Relaxed structures: amorphous SiO2/HfO2 with an oxide layer of 75% Ga and 25% Sr

Each slab has the added oxide between SiO2 below and HfO2 above. Learned potentials melted, quenched and relaxed it. DFT then relaxed only its middle, for up to 12 steps.

A slab (Ga6Hf24O107Si24Sr2), relaxed in r2SCAN:
163
Lattice="10.5 0 0 0 10.5 0 0 0 29" pbc="T T F"
O 4.413 2.258 5.396
O 3.94 5.146 5.447
O 2.058 3.404 5.585
O 4.41 7.723 5.701
O 5.436 10.142 5.788
O 2.868 0.084 5.857
Si 3.628 3.621 5.93
O 1.858 6.798 5.856
O 9.622 7.086 5.904
Si 4.308 0.776 6.145
O 0.536 1.276 6.094
O 7.02 7.79 6.062
Si 3.434 6.524 6.182
O 0.703 9.109 6.275
O 10.113 3.799 6.426
Si 5.616 8.594 6.351
Si 0.883 2.815 6.514
O 7.891 5.193 6.535
Si 0.564 7.515 6.532
Si 1.424 10.497 6.594
Si 8.194 6.815 6.656
O 8.135 2.381 7.247
Si 8.693 3.921 7.199
O 3.928 3.719 7.519
O 4.317 1.161 7.737
O 3.536 6.479 7.792
O 1.507 2.741 8.031
O 5.439 8.671 7.968
O 0.491 7.145 8.129
O 1.609 0.13 8.216
O 8.406 7.182 8.236
O 6.822 0.281 8.265
Si 7.302 1.797 8.531
Si 4.563 2.6 8.474
O 6.127 2.892 8.572
O 8.848 4.271 8.76
Si 1.221 1.483 9.018
Si 6.03 9.64 9.119
O 10.123 1.529 9.193
Si 2.708 6.477 9.182
Si 9.74 7.282 9.175
O 2.519 5.052 9.817
O 9.795 8.759 9.818
O 3.996 2.888 9.921
O 4.843 10.223 10.044
O 7.81 1.788 10.065
O 2.376 7.69 10.115
O 6.986 8.778 10.09
Si 8.933 4.687 10.306
O 9.832 6.083 10.269
O 1.839 1.53 10.514
Si 9.335 1.829 10.578
O 7.459 5.081 10.742
Si 3.584 4.201 10.776
O 4.791 5.262 10.958
O 9.585 3.381 11.08
Si 9.812 9.396 11.318
O 9.635 0.507 11.476
Si 6.939 8.533 11.703
Si 4.517 10.169 11.658
Si 6.24 5.443 11.761
Si 2.143 8.062 11.818
Si 2.538 1.875 12.012
O 2.852 3.513 12.025
O 6.431 7.05 12.034
O 0.708 8.906 11.953
O 3.348 9.118 11.975
O 3.996 1.123 12.078
O 8.515 8.78 12.147
O 5.921 9.638 12.328
O 2.167 6.815 12.738
O 6.303 4.418 12.929
O 1.613 1.501 13.227
O 6.442 2.268 14.637
Sr 9.343 9.149 14.617
Ga 5.837 4.202 14.691
O 9.781 1.333 14.804
O 5.108 6.033 14.755
O 8.251 6.988 14.787
Sr 2.57 6.06 15.055
Hf 1.493 1.093 15.244
O 3.496 0.907 15.334
O 0.252 4.911 15.532
Ga 9.074 5.548 15.549
Ga 6.548 6.743 15.509
O 0.841 9.78 15.644
O 7.464 10.154 15.645
Ga 4.957 1.857 15.698
O 4.311 3.661 15.734
O 7.384 4.685 15.726
Hf 8.132 1.536 15.751
O 1.43 2.338 16.879
O 6.312 7.677 17.038
O 1.837 7.651 17.148
O 6.299 2.286 17.156
O 9.061 2.923 17.228
O 9.263 8.273 17.315
O 9.041 0.372 17.415
O 2.328 5.002 17.431
Hf 0.425 4.106 17.508
O 9.096 5.477 17.488
Ga 4.006 4.203 17.625
Hf 7.473 9.411 17.638
O 5.537 10.313 17.607
O 5.633 5.114 17.661
Hf 0.609 9.21 17.651
O 2.353 10.391 17.659
Hf 7.422 4.127 17.859
Ga 3.937 9.576 18.093
O 3.909 2.611 18.549
O 4.002 7.912 18.778
Hf 2.106 1.525 18.872
Hf 2.18 6.626 18.869
Hf 5.723 6.747 18.926
Hf 5.729 1.437 18.951
Hf 9.213 1.608 18.984
Hf 9.212 6.929 18.978
O 0.441 2.766 19.138
O 0.45 5.413 19.25
O 7.441 7.999 19.212
O 0.408 0.2 19.311
O 7.442 2.742 19.324
O 0.492 7.943 19.274
O 7.43 0.19 19.364
O 3.92 5.479 19.43
O 7.472 5.478 19.419
O 3.944 0.313 19.522
O 2.19 1.369 21.062
O 5.691 1.367 21.06
O 9.192 1.367 21.06
O 2.19 6.62 21.07
O 5.69 6.618 21.065
O 9.195 6.617 21.068
O 2.193 4.094 21.262
O 5.691 4.093 21.261
O 9.194 4.092 21.26
O 2.193 9.342 21.259
O 5.693 9.341 21.257
O 9.197 9.341 21.26
Hf 0.444 10.457 21.547
Hf 3.943 10.457 21.545
Hf 7.445 10.455 21.544
Hf 0.443 5.208 21.554
Hf 3.942 5.208 21.553
Hf 7.444 5.206 21.551
Hf 2.192 2.62 22.648
Hf 5.692 2.618 22.646
Hf 9.193 2.618 22.646
Hf 5.693 7.871 22.649
Hf 2.193 7.873 22.652
Hf 9.195 7.87 22.651
O 0.44 1.325 23.019
O 3.945 1.326 23.016
O 7.443 1.326 23.014
O 0.441 6.575 23.028
O 3.948 6.577 23.025
O 7.44 6.578 23.02
O 0.443 3.765 23.076
O 3.941 3.766 23.076
O 7.443 3.766 23.074
O 0.445 9.017 23.076
O 3.942 9.019 23.072
O 7.445 9.018 23.072

A slab (Ga6Hf24O107Si24Sr2), relaxed in r2SCAN:
163
Lattice="10.5 0 0 0 10.5 0 0 0 29" pbc="T T F"
O 0.461 9.756 5.304
O 0.655 1.933 5.41
O 9.621 7.134 5.5
O 3.019 0.403 5.737
O 9.746 4.379 5.803
Si 1.363 0.512 5.914
Si 9.87 8.713 5.998
O 8.379 9.39 5.988
Si 10.28 2.947 6.394
Si 9.252 5.818 6.447
O 5.738 10.232 6.417
Si 4.124 10.233 6.795
O 8.962 2.128 6.933
O 7.651 5.815 6.853
O 4.944 6.432 6.931
O 3.642 8.702 6.855
Si 7.14 9.61 7.045
O 2.16 6.698 7.394
O 1.25 0.537 7.53
O 0.056 8.493 7.451
Si 6.43 6.566 7.645
Si 3.674 7.267 7.566
O 0.745 3.134 7.71
O 6.796 8.162 7.708
O 10.139 5.967 7.804
Si 0.728 7.141 8.046
O 7.773 0.113 8.158
O 4.055 0.388 8.288
Si 8.644 1.46 8.384
Si 0.999 1.764 8.567
O 10.064 1.301 9.197
O 6.143 5.999 9.167
O 3.961 7.389 9.161
O 7.872 2.536 9.366
Si 3.653 1.127 9.632
O 2.214 1.881 9.582
O 0.973 7.396 9.6
O 4.771 2.264 9.889
Si 5.176 6.896 10.134
O 5.968 8.223 10.648
O 3.581 0.082 10.89
Si 8.02 3.097 10.895
O 8.91 4.435 11.058
O 8.217 7.033 11.246
Si 1.073 7.466 11.19
Si 5.414 2.291 11.372
O 4.754 6.015 11.442
O 6.513 3.469 11.462
O 6.245 0.917 11.615
O 2.54 7.138 11.735
Si 7.231 8.25 11.668
O 0.732 8.981 11.651
O 8.051 9.663 11.679
O 8.62 1.884 11.836
O 0.121 6.323 11.822
Si 9.084 5.82 11.898
Si 7.693 0.621 12.309
Si 3.554 0.611 12.427
O 4.117 2.151 12.369
Si 3.622 6.298 12.582
O 2.037 0.439 13.033
Si 0.896 9.707 13.1
O 6.742 8.007 13.178
O 3.035 5.037 13.377
O 8.714 5.699 13.459
O 4.444 10.303 13.534
O 10.04 10.281 13.668
O 4.131 7.317 13.786
O 7.465 0.69 13.912
O 1.349 8.543 14.152
Ga 5.403 8.729 14.223
O 0.463 4.055 14.649
Sr 8.992 8.078 14.713
Ga 9.276 4.737 14.933
Ga 2.034 4.876 14.886
Ga 2.77 7.882 15.035
Sr 0.029 1.668 15.129
O 3.899 2.139 15.149
Ga 3.601 0.328 15.286
O 8.379 3.206 15.408
O 6.798 9.179 15.428
Si 7.301 0.213 15.464
O 4.061 9.04 15.641
O 2.056 6.465 15.917
O 8.738 0.34 16.23
O 2.032 0.47 16.203
O 6.143 1.1 16.227
O 9.121 6.078 16.162
Si 4.013 3.083 16.42
O 2.792 4.149 16.512
Ga 7.025 3.033 16.555
O 5.386 3.985 16.581
O 3.993 2.136 17.812
O 7.476 4.527 17.932
O 0.337 4.571 17.924
O 0.293 1.812 17.993
Hf 1.984 5.84 17.983
O 3.966 6.754 18.008
O 0.379 7.097 18.02
O 7.302 7.067 18.025
O 0.282 9.779 18.026
O 7.426 1.97 18.104
Hf 9.178 5.797 18.148
O 3.877 9.975 18.11
Hf 1.959 0.39 18.197
O 7.323 9.873 18.174
Hf 9.102 0.438 18.332
Hf 5.771 5.796 18.266
Hf 5.643 0.434 18.361
Hf 0.422 3.174 19.444
O 2.352 4.26 19.353
O 5.519 4.227 19.548
Hf 3.838 8.318 19.507
Hf 7.497 3.233 19.636
Hf 0.345 8.361 19.568
Hf 7.372 8.373 19.582
Hf 3.869 3.037 19.663
O 2.108 9.426 19.728
O 9.194 4.282 19.769
O 5.569 9.403 19.822
O 9.111 9.5 19.841
O 2.164 1.72 19.923
O 2.131 6.904 19.912
O 5.566 1.655 19.996
O 9.104 1.743 20.005
O 5.657 6.876 20.003
O 9.103 6.963 19.959
O 0.373 2.813 21.665
O 3.87 2.815 21.662
O 7.372 2.816 21.663
O 0.375 8.066 21.658
O 3.873 8.065 21.66
O 7.375 8.066 21.659
O 0.372 0.287 21.858
O 3.872 0.288 21.855
O 7.374 0.29 21.857
O 0.369 5.538 21.859
O 3.873 5.538 21.858
O 7.37 5.538 21.857
Hf 2.122 1.402 22.146
Hf 5.623 1.402 22.144
Hf 9.124 1.403 22.148
Hf 2.121 6.652 22.142
Hf 5.622 6.653 22.144
Hf 9.12 6.652 22.145
Hf 0.371 4.066 23.249
Hf 3.871 4.065 23.247
Hf 7.369 4.066 23.247
Hf 0.372 9.313 23.246
Hf 3.872 9.316 23.244
Hf 7.373 9.316 23.244
O 2.122 2.77 23.619
O 5.621 2.769 23.617
O 9.123 2.771 23.619
O 2.121 8.02 23.614
O 5.624 8.022 23.615
O 9.122 8.021 23.616
O 2.121 5.211 23.67
O 5.621 5.212 23.671
O 9.118 5.211 23.673
O 2.123 10.461 23.672
O 5.621 10.462 23.669
O 9.121 10.463 23.674

A slab (Ga6Hf24O107Si24Sr2), relaxed in r2SCAN:
163
Lattice="10.5 0 0 0 10.5 0 0 0 29" pbc="T T F"
O 3.448 8.718 5.427
O 0.634 7.739 5.582
O 6.03 9.548 5.557
O 8.596 8.468 5.916
O 4.009 0.845 6.024
Si 4.506 9.771 6.138
O 7.993 0.663 6.189
Si 2.166 7.961 6.153
O 9.42 3.087 6.307
Si 7.485 9.611 6.33
O 9.349 5.873 6.399
O 2.666 6.396 6.379
O 3.148 3.468 6.491
Si 9.773 7.464 6.472
O 10.472 0.589 6.573
Si 9.185 1.55 6.867
Si 3.411 1.947 7.086
Si 9.834 4.478 7.112
Si 2.521 4.906 7.087
O 0.948 4.583 7.261
O 1.863 9.152 7.268
Si 1.078 0.036 7.629
O 2.069 1.305 7.744
O 4.611 9.432 7.736
O 7.209 9.273 7.893
O 10.144 7.732 8.048
O 4.399 2.02 8.384
O 3.348 5.159 8.445
O 8.902 1.745 8.467
O 9.188 4.302 8.601
Si 5.838 8.989 8.691
O 0.243 10.16 8.969
O 5.655 7.423 9.079
Si 10.025 8.715 9.342
Si 9.401 2.901 9.504
O 8.534 8.886 9.945
Si 3.922 2.189 9.968
O 6.016 9.856 10.033
O 0.32 2.299 10.078
Si 3.481 5.155 10.074
O 3.208 3.593 10.327
O 2.758 1.137 10.409
Si 6.188 6.635 10.431
O 7.515 5.696 10.518
O 0.313 8.002 10.545
O 4.962 5.594 10.607
O 8.5 3.237 10.803
Si 7.288 9.302 10.894
Si 1.265 1.34 11.044
O 5.226 2.213 10.959
O 2.481 6.003 11.005
O 6.652 7.857 11.496
O 0.726 10.377 11.492
Si 7.987 4.56 11.603
Si 0.637 8.816 11.915
O 7.794 10.376 11.907
Si 5.451 2.972 12.383
O 6.627 4.089 12.381
O 2.033 8.151 12.399
O 1.312 2.071 12.485
Si 2.387 6.568 12.549
O 9.003 5.141 12.72
O 4.119 3.428 13.136
O 10.009 8.67 13.067
Ga 7.94 0.981 13.278
O 3.822 6.501 13.313
O 6.188 1.862 13.414
O 1.344 5.678 13.391
O 9.302 2.177 13.479
O 4.027 10.107 13.673
Si 0.393 1.899 13.828
Ga 10.367 4.837 13.998
Sr 7.85 7.634 13.986
Ga 4.784 1.005 14.413
O 1.011 3.304 14.562
Ga 2.974 3.616 14.619
O 7.615 10.201 14.565
O 0.527 0.54 14.65
O 6.1 6.063 14.685
Si 4.534 6.385 14.784
Ga 0.083 9.223 14.806
Ga 3.065 9.229 14.914
O 1.573 8.321 15.138
O 3.605 2.065 15.396
Sr 7.032 3.898 15.456
O 9.382 4.994 15.538
O 3.794 5.067 15.562
O 4.28 7.834 15.553
O 9.283 8.423 15.82
Si 7.343 0.354 16.017
O 5.824 0.958 15.975
O 8.322 1.647 16.191
O 3.156 10.101 16.619
O 7.588 9.869 17.273
Hf 4.026 1.417 17.373
O 5.495 3.295 17.456
O 0.249 3.208 17.565
O 2.967 3.304 17.592
Hf 9.672 5.07 17.555
O 5.416 6.71 17.618
O 0.228 6.826 17.602
O 2.911 6.643 17.655
Hf 4.064 8.41 17.66
Hf 9.293 8.381 17.816
O 10.307 10.323 17.755
Hf 9.403 1.725 17.92
Hf 4.078 4.99 17.885
O 8.221 6.458 17.945
O 5.063 10.189 18.003
O 8.23 3.688 18.087
O 2.567 1.254 18.869
O 2.568 8.67 19.044
O 7.84 1.37 19.142
Hf 6.581 3.088 19.131
Hf 1.602 3.219 19.104
Hf 1.537 6.752 19.127
Hf 6.646 6.851 19.155
Hf 1.289 10.227 19.157
Hf 6.619 10.188 19.169
O 7.853 8.544 19.334
O 0.163 4.986 19.501
O 2.738 4.957 19.461
O 5.602 4.955 19.548
O 0.141 1.576 19.648
O 5.328 1.556 19.601
O 0.094 8.445 19.6
O 5.306 8.372 19.607
O 1.282 3.237 21.263
O 6.532 3.227 21.264
O 1.284 6.725 21.258
O 6.534 6.729 21.261
O 1.284 10.228 21.262
O 6.535 10.223 21.263
O 4.007 3.227 21.457
O 9.255 3.232 21.454
O 4.009 6.726 21.454
O 9.258 6.729 21.451
O 4.008 10.226 21.454
O 9.26 10.232 21.456
Hf 5.123 1.476 21.747
Hf 10.372 1.482 21.747
Hf 5.123 4.978 21.747
Hf 10.375 4.981 21.744
Hf 5.127 8.476 21.747
Hf 10.375 8.478 21.742
Hf 2.538 3.228 22.845
Hf 7.789 3.229 22.847
Hf 2.539 6.726 22.843
Hf 7.792 6.727 22.844
Hf 2.54 10.225 22.845
Hf 7.79 10.227 22.846
O 1.246 1.484 23.216
O 6.495 1.477 23.217
O 1.247 4.984 23.22
O 6.498 4.981 23.217
O 1.248 8.477 23.214
O 6.499 8.478 23.221
O 3.686 1.475 23.27
O 8.936 1.48 23.272
O 3.689 4.977 23.27
O 8.939 4.979 23.27
O 3.688 8.476 23.271
O 8.94 8.477 23.267

A slab (Ga6Hf24O107Si24Sr2), relaxed in r2SCAN:
163
Lattice="10.5 0 0 0 10.5 0 0 0 29" pbc="T T F"
O 0.962 0.732 5.516
O 6.463 9.793 5.463
O 8.982 10.395 5.524
O 3.79 0.089 5.745
O 8.366 7.775 5.701
O 9.45 2.54 5.765
O 7.145 3.904 5.844
Si 7.912 9.303 6.042
Si 9.97 1.032 6.124
O 9.337 5.275 6.074
O 4.889 5.607 6.147
O 4.597 8.189 6.191
Si 5.062 9.721 6.301
Si 2.286 0.317 6.38
O 4.737 3.018 6.387
Si 8.681 3.822 6.412
Si 5.747 4.28 6.579
Si 9.066 6.73 6.756
Si 4.341 6.861 7.052
O 0.046 7.358 7.086
O 1.889 9.407 7.092
O 2.49 1.681 7.254
O 2.732 6.909 7.397
Si 3.699 2.698 7.577
Si 1.471 7.931 7.65
O 9.979 0.842 7.74
O 7.829 9.237 7.676
O 5.452 10.163 7.84
O 8.748 3.639 8.031
O 8.011 6.479 8.015
O 3.157 4.156 8.117
O 6.177 4.528 8.129
O 5.326 6.929 8.361
Si 6.609 5.971 8.736
Si 6.807 9.943 8.73
O 4.516 2.015 8.796
O 0.675 4.201 8.756
O 7.544 0.822 9.168
Si 9.205 0.788 9.167
O 1.16 8.254 9.217
Si 9.733 3.671 9.314
Si 2.204 4.319 9.418
O 9.43 9.779 9.696
O 9.702 2.149 9.93
O 6.409 8.986 10.012
O 2.654 5.694 10.198
Si 3.827 1.935 10.297
O 2.555 2.989 10.331
O 6.875 6.228 10.296
Si 0.062 8.777 10.32
O 9.274 4.763 10.405
O 3.472 0.403 10.694
O 9.79 7.408 10.792
Si 6.278 7.593 10.911
O 4.729 7.288 11.209
O 4.931 2.425 11.391
Si 3.197 6.673 11.422
O 0.625 9.856 11.378
Si 9.702 5.93 11.458
O 2.414 8.021 11.712
Ga 2.341 9.866 11.769
O 0.539 5.513 12.22
O 7.093 8.089 12.22
O 6.97 3.702 12.448
Sr 5.412 10.121 12.362
O 8.495 5.939 12.574
Si 5.661 2.78 12.802
O 3.143 5.744 12.776
Si 7.332 5.053 13.259
O 3.046 0.003 13.362
O 6.005 5.948 13.392
O 9.614 8.501 13.426
O 6.083 1.439 13.545
Si 8.06 8.216 13.553
O 4.72 3.528 13.921
Ga 4.442 5.339 14.043
Hf 1.291 5.325 14.055
O 7.31 9.622 14.084
O 4.571 8.827 14.53
O 0.402 3.695 14.644
O 7.897 4.643 14.759
Si 3.195 9.72 14.778
O 7.677 7.34 14.92
O 0.287 6.574 15.041
Ga 0.168 8.382 14.966
O 1.919 8.841 15.139
Ga 8.34 0.203 15.226
O 3.06 5.501 15.33
O 8.293 1.959 15.409
Ga 9.296 3.45 15.369
Hf 6.105 8.452 15.747
Sr 5.614 2.015 15.833
O 9.708 9.688 15.951
O 3.617 0.177 16.067
O 5.515 6.416 16.063
Hf 7.439 5.679 16.554
O 7.137 10.042 16.57
O 6.186 4.131 16.985
O 9.131 4.364 17.03
Hf 3.721 6.139 17.097
O 4.687 8.413 17.42
O 7.257 7.643 17.471
O 10.065 7.711 17.593
Hf 8.727 9.15 17.773
O 3.701 4.369 18.01
O 5.468 0.905 18.128
O 2.295 6.929 18.093
Hf 3.718 10.275 18.074
O 8.994 0.702 18.259
O 2.22 1.706 18.608
O 1.816 9.693 18.597
O 7.498 5.501 18.735
Hf 5.846 4.241 18.916
Hf 9.112 4.296 19.03
Hf 0.799 7.691 19.048
Hf 0.437 0.748 19.104
Hf 5.923 7.942 19.086
Hf 7.122 0.923 19.237
O 7.426 2.912 19.242
Ga 3.019 3.198 19.217
O 5.032 6.124 19.443
O 7.322 9.397 19.356
O 10.232 2.617 19.606
O 10.252 5.912 19.608
O 10.088 9.408 19.616
O 4.721 2.704 19.699
O 4.652 9.386 19.669
O 3.284 0.762 21.232
O 8.537 0.768 21.218
O 3.285 4.252 21.239
O 8.538 4.264 21.218
O 3.288 7.75 21.231
O 8.54 7.762 21.215
O 0.562 0.764 21.427
O 5.808 0.764 21.416
O 0.563 4.262 21.43
O 5.81 4.262 21.421
O 0.566 7.765 21.422
O 5.811 7.76 21.412
Hf 4.69 2.512 21.718
Hf 9.947 2.514 21.71
Hf 4.693 6.01 21.717
Hf 9.948 6.014 21.706
Hf 4.695 9.51 21.709
Hf 9.95 9.514 21.707
Hf 2.03 0.76 22.819
Hf 7.278 0.765 22.8
Hf 2.028 4.259 22.823
Hf 7.282 4.264 22.803
Hf 2.03 7.759 22.816
Hf 7.281 7.763 22.798
O 0.878 2.511 23.247
O 3.321 2.504 23.196
O 6.13 2.514 23.237
O 8.569 2.518 23.175
O 0.877 6.014 23.243
O 3.32 6.009 23.191
O 6.13 6.017 23.237
O 8.57 6.018 23.17
O 0.879 9.512 23.244
O 3.322 9.505 23.18
O 6.13 9.514 23.23
O 8.569 9.515 23.168

A slab (Ga6Hf24O107Si24Sr2), relaxed in r2SCAN:
163
Lattice="10.5 0 0 0 10.5 0 0 0 29" pbc="T T F"
O 3.967 4.629 5.267
O 3.258 1.998 5.502
O 1.226 3.705 5.559
O 4.621 7.228 5.6
Si 2.859 3.557 5.862
O 6.643 5.344 5.93
Si 5.016 5.669 6.014
O 9.648 1.973 6.331
O 9.304 4.615 6.31
O 6.356 9.007 6.265
O 3.869 9.921 6.319
O 8.404 7.239 6.368
Si 10.417 3.417 6.541
Si 4.815 8.59 6.534
O 8.76 9.915 6.492
Si 3.644 0.997 6.749
Si 8.084 5.656 6.695
Si 7.81 8.662 6.897
Si 8.967 0.831 7.279
O 5.014 1.647 7.338
O 2.965 3.715 7.474
O 4.716 5.544 7.592
O 7.546 1.38 7.838
O 2.458 1.23 7.891
O 0.539 3.223 8.06
O 4.599 8.04 8.063
O 2.336 6.853 8.247
O 8.011 5.58 8.323
Si 2.073 2.758 8.426
Si 6.07 1.26 8.485
Si 3.93 6.607 8.49
O 7.625 8.585 8.53
O 9.85 0.458 8.574
O 5.637 10.237 8.853
O 10.43 6.488 9.047
O 0.984 8.976 9.139
Si 1.234 7.394 9.303
Si 9.057 5.783 9.517
Si 6.651 9.242 9.652
O 5.911 2.133 9.813
Si 0.102 10.183 9.817
O 2.533 3.146 9.911
O 4.099 6.111 10.009
O 9.379 4.341 10.172
O 5.84 8.146 10.539
O 0.875 0.893 10.61
O 8.307 6.649 10.653
O 7.476 10.134 10.696
O 1.815 7.177 10.808
O 9.9 9.396 11.091
Si 3.139 6.395 11.288
Si 5.971 2.472 11.392
Si 3.013 3.466 11.425
O 7.301 3.379 11.551
Si 8.851 3.786 11.596
O 4.586 3.264 11.685
O 2.689 4.982 11.899
Si 0.706 1.702 12.022
O 9.864 2.622 12.004
Si 5.577 7.757 12.075
Si 8.14 6.43 12.243
O 2.067 2.528 12.329
O 4.041 7.295 12.291
Ga 7.049 10.316 12.437
O 6.064 1.308 12.5
O 6.531 6.497 12.583
O 8.848 5.036 12.664
Si 9.771 8.995 12.658
O 8.803 7.701 12.932
O 5.957 8.957 13.1
O 0.523 0.769 13.298
O 0.654 8.524 13.278
O 8.694 10.104 13.403
Ga 1.684 8.175 14.681
O 3.056 6.981 14.9
O 2.308 10.007 14.877
Ga 0.943 1.065 15.02
Sr 6.139 7.346 15.243
Ga 8.718 10.47 15.287
O 7.625 1.487 15.446
O 8.104 6.063 15.565
O 4.133 1.216 15.785
O 0.947 2.619 15.929
O 10.413 10.311 15.891
Si 3.374 10.312 16.017
O 0.622 7.671 16.142
O 7.431 9.425 16.144
O 4.638 9.293 16.16
Hf 6.027 0.67 16.251
Ga 9.632 6.566 16.271
Ga 3.266 6.07 16.422
O 4.832 5.043 16.597
Sr 7.863 3.836 16.725
O 10.04 5.109 17.411
O 2.596 10.071 17.48
O 5.867 2.326 17.615
O 2.401 4.879 17.608
Hf 0.756 3.408 17.763
O 2.962 7.397 17.791
O 9.516 2.408 17.906
O 9.29 7.611 17.886
Hf 0.51 9.02 17.876
O 2.628 2.38 17.979
Hf 4.212 3.625 17.997
O 6.01 7.64 17.965
O 9.356 10.094 18.08
O 6.008 10.272 18.059
Hf 4.324 8.871 18.341
Hf 7.693 8.997 18.351
O 7.704 5.227 19.014
Hf 9.55 6.118 19.337
Hf 9.462 1.161 19.433
O 4.37 5.136 19.36
Hf 2.439 6.194 19.411
O 0.873 10.383 19.384
Hf 2.491 1.048 19.468
Hf 6.097 1.262 19.514
Hf 6.095 6.289 19.487
O 0.818 7.658 19.542
O 0.768 5.08 19.65
O 4.152 10.395 19.652
O 0.777 2.388 19.838
O 7.696 10.41 19.808
O 7.728 2.41 19.928
O 4.381 2.502 19.869
O 7.75 7.648 19.939
O 4.279 7.65 19.956
O 2.527 1.29 21.547
O 6.024 1.292 21.545
O 9.522 1.289 21.542
O 2.527 6.54 21.545
O 6.02 6.54 21.547
O 9.525 6.539 21.542
O 2.528 3.817 21.738
O 6.021 3.817 21.739
O 9.527 3.815 21.738
O 2.527 9.066 21.738
O 6.023 9.068 21.737
O 9.525 9.066 21.737
Hf 0.777 2.701 22.025
Hf 4.274 2.699 22.029
Hf 7.774 2.701 22.027
Hf 4.275 7.949 22.028
Hf 0.775 7.952 22.024
Hf 7.774 7.952 22.026
Hf 2.527 0.036 23.129
Hf 6.026 0.037 23.129
Hf 9.526 0.039 23.127
Hf 2.527 5.286 23.129
Hf 6.024 5.285 23.131
Hf 9.526 5.286 23.126
O 0.771 1.332 23.499
O 4.279 1.33 23.505
O 7.777 1.331 23.502
O 0.772 6.58 23.496
O 4.275 6.579 23.503
O 7.777 6.578 23.497
O 0.778 4.138 23.552
O 4.273 4.136 23.56
O 7.774 4.137 23.553
O 0.778 9.391 23.55
O 4.276 9.387 23.556
O 7.774 9.389 23.553

A slab (Ga6Hf24O107Si24Sr2), relaxed in r2SCAN:
163
Lattice="10.5 0 0 0 10.5 0 0 0 29" pbc="T T F"
O 2.502 4.258 5.23
O 5.231 5.897 5.452
O 10.445 3.09 5.648
Si 3.899 4.96 5.879
O 7.493 2.953 6.074
O 7.966 6.501 6.109
Si 1.437 3.488 6.243
O 4.702 3.563 6.207
Si 9.06 3.06 6.589
Si 6.396 6.218 6.596
O 0.376 6.528 6.622
O 2.119 2.193 6.907
O 3.147 6.063 6.852
Si 6.14 3.351 6.956
Si 9.309 6.097 6.992
O 9.16 4.525 7.233
O 6.425 4.864 7.533
Si 1.668 5.991 7.542
O 5.918 7.503 7.452
O 9.197 1.808 7.622
O 1.319 4.409 7.603
O 5.834 2.175 8.026
O 5.696 10.062 8.19
O 3.481 0.656 8.272
O 9.209 6.753 8.44
Si 2.323 1.757 8.459
Si 6.169 8.598 8.611
Si 5.029 0.92 8.69
O 7.749 8.847 8.803
O 0.892 1.212 8.981
O 1.892 6.64 9.022
Si 9.854 1.72 9.104
Si 9.006 7.98 9.425
O 4.728 8.04 9.524
O 10.385 8.833 9.508
O 4.035 5.459 9.705
Si 3.429 6.984 9.727
O 2.929 2.573 9.761
O 9.686 3.096 10.024
O 9.307 0.546 10.066
O 5.054 0.994 10.306
Si 10.394 9.967 10.679
Si 3.944 2.015 10.944
O 8.603 7.558 10.914
Si 4.396 4.822 11.154
O 2.843 7.389 11.223
O 1.38 10.381 11.163
O 4.847 3.297 11.293
O 7.961 4.745 11.264
Si 9.041 3.533 11.499
O 5.562 5.78 11.672
O 9.727 9.462 12.043
O 8.355 2.23 12.11
O 3.046 4.918 12.064
O 7.159 9.583 12.052
O 3.279 1.209 12.169
Si 7.009 5.506 12.346
Si 8.387 8.474 12.314
Ga 7.481 0.796 12.522
Si 2.516 6.381 12.472
Si 1.797 0.561 12.603
O 10.025 4.188 12.649
O 7.358 7.049 12.821
O 0.806 1.74 12.978
Sr 4.598 9.378 12.996
O 1.023 6.245 13.072
O 5.934 1.144 13.349
O 3.469 7.012 13.616
O 6.861 4.673 13.682
O 2.042 9.974 13.782
Si 0.125 5.074 13.871
O 8.765 8.558 13.965
Ga 7.353 7.642 14.645
Ga 0.399 2.142 14.693
O 6.02 8.801 14.846
Si 5.445 1.499 14.858
O 0.935 3.998 14.875
O 9.732 5.911 14.906
Sr 0.352 8.276 15.037
O 4.263 0.408 15.12
O 9.243 1.538 15.1
O 5.084 3.02 15.103
Si 3.379 6.969 15.256
Hf 6.21 4.603 15.58
O 3.467 8.524 15.616
O 1.96 6.362 15.748
O 4.526 5.985 15.815
Ga 2.587 10.309 15.841
O 1.656 1.49 15.907
O 7.281 6.39 15.884
O 6.53 0.964 15.97
O 7.962 3.881 16.425
Ga 1.581 4.753 16.605
Hf 5.372 9.579 16.574
Hf 8.27 1.844 16.816
Hf 8.951 5.848 16.947
O 1.079 9.693 16.954
O 9.641 7.722 17.219
Ga 0.671 1.006 17.453
O 10.056 2.58 17.477
O 3.634 10.108 17.546
O 5.76 4.575 17.558
O 5.418 7.797 17.593
O 3.013 4.25 17.655
O 0.135 4.979 17.746
O 9.394 0.257 17.905
Hf 4.322 5.996 18.02
O 6.662 9.972 18.121
O 2.838 7.226 18.467
O 7.125 2.29 18.603
O 7.812 6.213 18.607
Hf 10.076 9.058 18.625
O 1.47 1.795 18.935
Hf 3.165 8.985 19.139
Hf 10.445 3.403 19.247
Hf 3.188 2.867 19.329
Hf 6.732 4.475 19.263
Hf 6.679 7.914 19.251
O 4.487 1.325 19.359
Hf 6.285 0.8 19.569
O 5.501 6.283 19.607
O 8.424 8.982 19.804
O 1.303 9.341 19.751
O 4.855 3.925 19.888
O 8.636 4.026 19.867
O 1.627 4.122 19.938
O 5.083 9.231 19.932
O 3.218 2.651 21.497
O 6.72 2.654 21.496
O 10.22 2.651 21.497
O 3.219 7.902 21.5
O 6.723 7.903 21.499
O 10.222 7.902 21.498
O 3.225 5.178 21.693
O 6.725 5.18 21.691
O 10.226 5.179 21.693
O 3.224 10.427 21.693
O 6.724 10.429 21.69
O 10.224 10.427 21.692
Hf 1.474 4.063 21.983
Hf 4.975 4.064 21.98
Hf 8.475 4.065 21.98
Hf 1.474 9.314 21.984
Hf 4.974 9.315 21.982
Hf 8.474 9.315 21.983
Hf 3.225 1.4 23.081
Hf 6.725 1.401 23.079
Hf 10.225 1.4 23.081
Hf 3.226 6.648 23.083
Hf 6.726 6.649 23.082
Hf 10.226 6.65 23.083
O 1.475 0.252 23.507
O 4.976 0.253 23.506
O 8.474 0.253 23.506
O 1.471 2.693 23.456
O 4.972 2.694 23.452
O 8.472 2.694 23.452
O 1.477 5.501 23.508
O 4.977 5.503 23.506
O 8.476 5.503 23.506
O 1.471 7.943 23.458
O 4.972 7.944 23.454
O 8.474 7.944 23.456
